Relaxed structures from a DFT study of SiH3I adsorbed on Ni-terminated δ-Ni2Si(100) (axes b < a < c)

They can include metastable forms and reference structures, such as a clean host or a free molecule. Learned potentials proposed many of the starting structures, and made any amorphous part.

A slab (H3INi48Si25), relaxed in rev-vdW-DF2 with the first 32 atoms held:
77
Lattice="10.2355 0 0 -0.551 10.2207 0 0 0 22.5" pbc="T T F"
Ni 0.311 1.679 6
Ni 7.85 4.234 6
Ni 5.154 6.789 6
Ni 2.457 9.344 6
Ni 4.737 0.949 6.646
Ni 2.041 3.504 6.646
Ni 9.58 6.059 6.646
Ni 6.883 8.614 6.646
Si 9.008 0.055 6.872
Si 6.311 2.61 6.872
Si 3.615 5.165 6.872
Si 0.918 7.72 6.872
Si 2.542 1.332 7.232
Si -0.155 3.887 7.232
Si 7.384 6.443 7.232
Si 4.687 8.998 7.232
Ni 8.507 2.226 7.459
Ni 5.81 4.782 7.459
Ni 3.114 7.337 7.459
Ni 0.417 9.892 7.459
Ni 6.777 0.401 8.104
Ni 4.081 2.956 8.104
Ni 1.384 5.511 8.104
Ni 8.923 8.067 8.104
Ni 0.762 2.154 8.508
Ni 8.3 4.709 8.508
Ni 5.604 7.264 8.508
Ni 2.907 9.819 8.508
Ni 9.268 0.329 9.154
Ni 6.571 2.884 9.154
Ni 3.874 5.439 9.154
Ni 1.178 7.994 9.154
Si 2.298 3.765 9.292
Si 9.831 6.342 9.32
Si 5.002 1.212 9.356
Si 7.14 8.892 9.361
Si 3.363 7.601 9.705
Si 8.742 2.473 9.786
Si 6.041 5.023 9.789
Si 0.655 10.122 9.804
Ni 2.772 1.561 9.934
Ni 0.094 4.158 9.902
Ni 7.611 6.691 9.932
Ni 4.924 9.25 9.954
Ni 7.205 0.843 10.534
Ni 4.528 3.349 10.545
Ni 9.318 8.529 10.533
Ni 1.832 6.067 10.623
Ni 0.347 1.725 11.047
Ni 7.896 4.278 11.048
Ni 5.101 6.831 11.043
Ni 2.507 9.221 11.113
Ni 2.008 3.486 11.508
Ni 9.578 6.05 11.544
Ni 4.666 0.914 11.596
Ni 6.847 8.568 11.595
Si 3.564 5.117 11.906
Ni 8.472 2.195 12.224
Si 6.23 2.521 12.203
Si -0.182 3.868 12.22
Ni 5.802 4.77 12.219
Si 0.89 7.665 12.216
Ni 0.393 9.881 12.212
Si 2.522 1.353 12.284
Si 7.386 6.425 12.266
Si 4.652 8.965 12.287
Si 8.381 10.197 12.285
Ni 3.151 7.268 12.708
Ni 6.724 0.358 12.879
Ni 4.048 3.005 12.944
Ni 8.916 8.024 12.886
Ni 1.333 5.451 12.973
H 3.75 7.421 14.148
H 1.195 5.127 14.486
Si 2.64 6.133 14.612
I 4.263 4.188 15.233
H 2.342 6.692 15.961

A slab (H3INi48Si25), relaxed in rev-vdW-DF2 with the first 32 atoms held:
77
Lattice="10.2355 0 0 -0.551 10.2207 0 0 0 22.5" pbc="T T F"
Ni 0.311 1.679 6
Ni 7.85 4.234 6
Ni 5.154 6.789 6
Ni 2.457 9.344 6
Ni 4.737 0.949 6.646
Ni 2.041 3.504 6.646
Ni 9.58 6.059 6.646
Ni 6.883 8.614 6.646
Si 9.008 0.055 6.872
Si 6.311 2.61 6.872
Si 3.615 5.165 6.872
Si 0.918 7.72 6.872
Si 2.542 1.332 7.232
Si -0.155 3.887 7.232
Si 7.384 6.443 7.232
Si 4.687 8.998 7.232
Ni 8.507 2.226 7.459
Ni 5.81 4.782 7.459
Ni 3.114 7.337 7.459
Ni 0.417 9.892 7.459
Ni 6.777 0.401 8.104
Ni 4.081 2.956 8.104
Ni 1.384 5.511 8.104
Ni 8.923 8.067 8.104
Ni 0.762 2.154 8.508
Ni 8.3 4.709 8.508
Ni 5.604 7.264 8.508
Ni 2.907 9.819 8.508
Ni 9.268 0.329 9.154
Ni 6.571 2.884 9.154
Ni 3.874 5.439 9.154
Ni 1.178 7.994 9.154
Si 2.311 3.771 9.336
Si 9.827 6.326 9.288
Si 7.132 8.892 9.342
Si 4.997 1.224 9.365
Si 3.364 7.599 9.719
Si 8.745 2.473 9.79
Si 6.032 5.03 9.8
Si 0.655 10.145 9.771
Ni 2.776 1.577 9.944
Ni 0.099 4.145 9.912
Ni 7.608 6.693 9.925
Ni 4.925 9.251 9.945
Ni 7.189 0.86 10.529
Ni 4.517 3.378 10.534
Ni 9.319 8.574 10.547
Ni 1.921 5.966 10.614
Ni 7.892 4.276 11.044
Ni 2.463 9.312 11.035
Ni 0.346 1.653 11.08
Ni 5.061 6.826 11.092
Ni 9.553 6.031 11.506
Ni 4.686 0.901 11.599
Ni 2.007 3.492 11.566
Ni 6.859 8.55 11.577
Si 0.874 7.669 11.84
Ni 8.467 2.201 12.224
Si -0.181 3.862 12.232
Ni 5.792 4.747 12.214
Si 3.554 5.113 12.216
Si 8.385 10.205 12.158
Si 2.511 1.315 12.276
Si 6.225 2.521 12.294
Si 7.383 6.42 12.271
Si 4.669 8.962 12.269
Ni 0.414 9.848 12.427
Ni 3.063 7.362 12.633
Ni 6.749 0.341 12.874
Ni 4.028 2.935 12.885
Ni 8.932 8.022 12.928
Ni 1.307 5.49 12.978
H 3.317 7.973 14.043
H 0.94 5.481 14.499
Si 1.977 6.89 14.542
I 0.131 8.753 14.974
H 2.487 6.712 15.932

A slab (H3INi48Si25), relaxed in rev-vdW-DF2 with the first 32 atoms held:
77
Lattice="10.2355 0 0 -0.551 10.2207 0 0 0 22.5" pbc="T T F"
Ni 0.311 1.679 6
Ni 7.85 4.234 6
Ni 5.154 6.789 6
Ni 2.457 9.344 6
Ni 4.737 0.949 6.646
Ni 2.041 3.504 6.646
Ni 9.58 6.059 6.646
Ni 6.883 8.614 6.646
Si 9.008 0.055 6.872
Si 6.311 2.61 6.872
Si 3.615 5.165 6.872
Si 0.918 7.72 6.872
Si 2.542 1.332 7.232
Si -0.155 3.887 7.232
Si 7.384 6.443 7.232
Si 4.687 8.998 7.232
Ni 8.507 2.226 7.459
Ni 5.81 4.782 7.459
Ni 3.114 7.337 7.459
Ni 0.417 9.892 7.459
Ni 6.777 0.401 8.104
Ni 4.081 2.956 8.104
Ni 1.384 5.511 8.104
Ni 8.923 8.067 8.104
Ni 0.762 2.154 8.508
Ni 8.3 4.709 8.508
Ni 5.604 7.264 8.508
Ni 2.907 9.819 8.508
Ni 9.268 0.329 9.154
Ni 6.571 2.884 9.154
Ni 3.874 5.439 9.154
Ni 1.178 7.994 9.154
Si 4.985 1.216 9.289
Si 2.289 3.782 9.342
Si 7.153 8.881 9.336
Si 9.839 6.334 9.365
Si 8.757 2.489 9.72
Si 6.047 5.034 9.771
Si 3.352 7.584 9.79
Si 0.638 10.14 9.8
Ni 2.765 1.582 9.925
Ni 0.083 4.141 9.945
Ni 7.618 6.688 9.944
Ni 4.942 9.255 9.912
Ni 4.475 3.464 10.547
Ni 1.796 5.971 10.529
Ni 9.359 8.488 10.534
Ni 7.314 0.855 10.614
Ni 7.857 4.203 11.034
Ni 2.498 9.387 11.043
Ni 0.219 1.715 11.091
Ni 5.188 6.765 11.08
Ni 4.71 0.92 11.506
Ni 2.016 3.439 11.578
Ni 9.529 6.012 11.599
Ni 6.85 8.603 11.567
Si 6.266 2.559 11.84
Si 8.947 0.004 12.218
Si 3.542 5.095 12.158
Ni 3.074 7.312 12.224
Si 4.661 8.973 12.232
Ni 0.399 9.857 12.215
Si 2.541 1.31 12.272
Si -0.173 3.853 12.27
Si 7.353 6.426 12.276
Si 0.832 7.632 12.295
Ni 5.807 4.739 12.423
Ni 8.455 2.253 12.63
Ni 4.09 2.913 12.927
Ni 1.355 5.452 12.874
Ni 8.871 8.046 12.886
Ni 6.701 0.381 12.978
H 8.727 2.856 14.038
H 6.343 0.366 14.502
Si 7.372 1.783 14.54
I 5.526 3.646 14.973
H 7.885 1.607 15.929

A slab (H3INi48Si25), relaxed in rev-vdW-DF2 with the first 32 atoms held:
77
Lattice="10.2355 0 0 -0.551 10.2207 0 0 0 22.5" pbc="T T F"
Ni 0.311 1.679 6
Ni 7.85 4.234 6
Ni 5.154 6.789 6
Ni 2.457 9.344 6
Ni 4.737 0.949 6.646
Ni 2.041 3.504 6.646
Ni 9.58 6.059 6.646
Ni 6.883 8.614 6.646
Si 9.008 0.055 6.872
Si 6.311 2.61 6.872
Si 3.615 5.165 6.872
Si 0.918 7.72 6.872
Si 2.542 1.332 7.232
Si -0.155 3.887 7.232
Si 7.384 6.443 7.232
Si 4.687 8.998 7.232
Ni 8.507 2.226 7.459
Ni 5.81 4.782 7.459
Ni 3.114 7.337 7.459
Ni 0.417 9.892 7.459
Ni 6.777 0.401 8.104
Ni 4.081 2.956 8.104
Ni 1.384 5.511 8.104
Ni 8.923 8.067 8.104
Ni 0.762 2.154 8.508
Ni 8.3 4.709 8.508
Ni 5.604 7.264 8.508
Ni 2.907 9.819 8.508
Ni 9.268 0.329 9.154
Ni 6.571 2.884 9.154
Ni 3.874 5.439 9.154
Ni 1.178 7.994 9.154
Si 7.14 8.87 9.247
Si 4.99 1.235 9.34
Si 2.299 3.783 9.359
Si 9.846 6.325 9.375
Si 8.749 2.489 9.723
Si 6.043 5.005 9.808
Si 3.339 7.582 9.793
Si 0.652 10.131 9.778
Ni 2.774 1.586 9.928
Ni 0.08 4.143 9.95
Ni 7.611 6.663 9.926
Ni 4.937 9.267 9.893
Ni 4.485 3.404 10.542
Ni 1.804 5.95 10.54
Ni 7.194 0.967 10.637
Ni 9.371 8.443 10.555
Ni 0.305 1.743 11.02
Ni 2.516 9.408 11.033
Ni 7.9 4.141 11.102
Ni 5.149 6.8 11.078
Ni 6.85 8.577 11.433
Ni 4.747 0.931 11.576
Ni 2.018 3.478 11.591
Ni 9.491 6.049 11.627
Si 8.994 0.051 11.803
Ni 5.791 4.733 12.232
Ni 3.021 7.322 12.242
Si 4.635 8.94 12.176
Ni 0.419 9.871 12.181
Si 2.536 1.325 12.261
Si 6.281 2.512 12.293
Si -0.182 3.87 12.272
Si 3.55 5.109 12.291
Si 7.327 6.443 12.265
Si 0.769 7.635 12.318
Ni 8.538 2.161 12.608
Ni 6.774 0.199 12.95
Ni 4.058 2.922 12.902
Ni 1.336 5.469 12.895
Ni 8.746 8.212 12.974
H 6.422 0.041 14.417
H 9.055 8.513 14.453
Si 7.54 9.438 14.482
I 9.195 1.528 15.087
H 7.136 8.897 15.814

A slab (H3INi48Si25), relaxed in rev-vdW-DF2 with the first 32 atoms held:
77
Lattice="10.2355 0 0 -0.551 10.2207 0 0 0 22.5" pbc="T T F"
Ni 0.311 1.679 6
Ni 7.85 4.234 6
Ni 5.154 6.789 6
Ni 2.457 9.344 6
Ni 4.737 0.949 6.646
Ni 2.041 3.504 6.646
Ni 9.58 6.059 6.646
Ni 6.883 8.614 6.646
Si 9.008 0.055 6.872
Si 6.311 2.61 6.872
Si 3.615 5.165 6.872
Si 0.918 7.72 6.872
Si 2.542 1.332 7.232
Si -0.155 3.887 7.232
Si 7.384 6.443 7.232
Si 4.687 8.998 7.232
Ni 8.507 2.226 7.459
Ni 5.81 4.782 7.459
Ni 3.114 7.337 7.459
Ni 0.417 9.892 7.459
Ni 6.777 0.401 8.104
Ni 4.081 2.956 8.104
Ni 1.384 5.511 8.104
Ni 8.923 8.067 8.104
Ni 0.762 2.154 8.508
Ni 8.3 4.709 8.508
Ni 5.604 7.264 8.508
Ni 2.907 9.819 8.508
Ni 9.268 0.329 9.154
Ni 6.571 2.884 9.154
Ni 3.874 5.439 9.154
Ni 1.178 7.994 9.154
Si 9.833 6.327 9.246
Si 4.998 1.224 9.343
Si 2.309 3.774 9.359
Si 7.138 8.896 9.359
Si 8.729 2.454 9.796
Si 6.026 5.016 9.796
Si 3.344 7.568 9.787
Si 0.636 10.134 9.787
Ni 2.777 1.579 9.931
Ni 0.078 4.127 9.897
Ni 7.611 6.688 9.897
Ni 4.921 9.246 9.931
Ni 7.192 0.84 10.547
Ni 4.497 3.394 10.547
Ni 1.817 5.914 10.569
Ni 9.302 8.52 10.569
Ni 0.362 1.733 11.035
Ni 5.205 6.843 11.035
Ni 2.5 9.39 11.04
Ni 7.849 4.233 11.081
Ni 9.548 6.026 11.429
Ni 4.724 0.935 11.571
Ni 1.993 3.504 11.602
Ni 6.885 8.567 11.602
Si 0.91 7.711 11.973
Ni 8.501 2.147 12.249
Si 10.025 3.871 12.205
Ni 5.731 4.772 12.249
Si 7.37 6.386 12.205
Ni 3.12 7.303 12.221
Ni 0.383 9.896 12.221
Si 2.533 1.323 12.257
Si 6.263 2.558 12.268
Si 4.679 8.989 12.257
Si 3.476 5.081 12.36
Si 8.38 10.132 12.36
Ni 6.731 0.369 12.906
Ni 4.051 2.908 12.906
Ni 1.201 5.584 12.954
Ni 9.005 7.888 12.953
H 1.246 5.441 14.467
Si -0.157 6.586 14.537
H 8.858 7.925 14.466
I 8.524 4.943 15.645
H 0.508 7.29 15.67
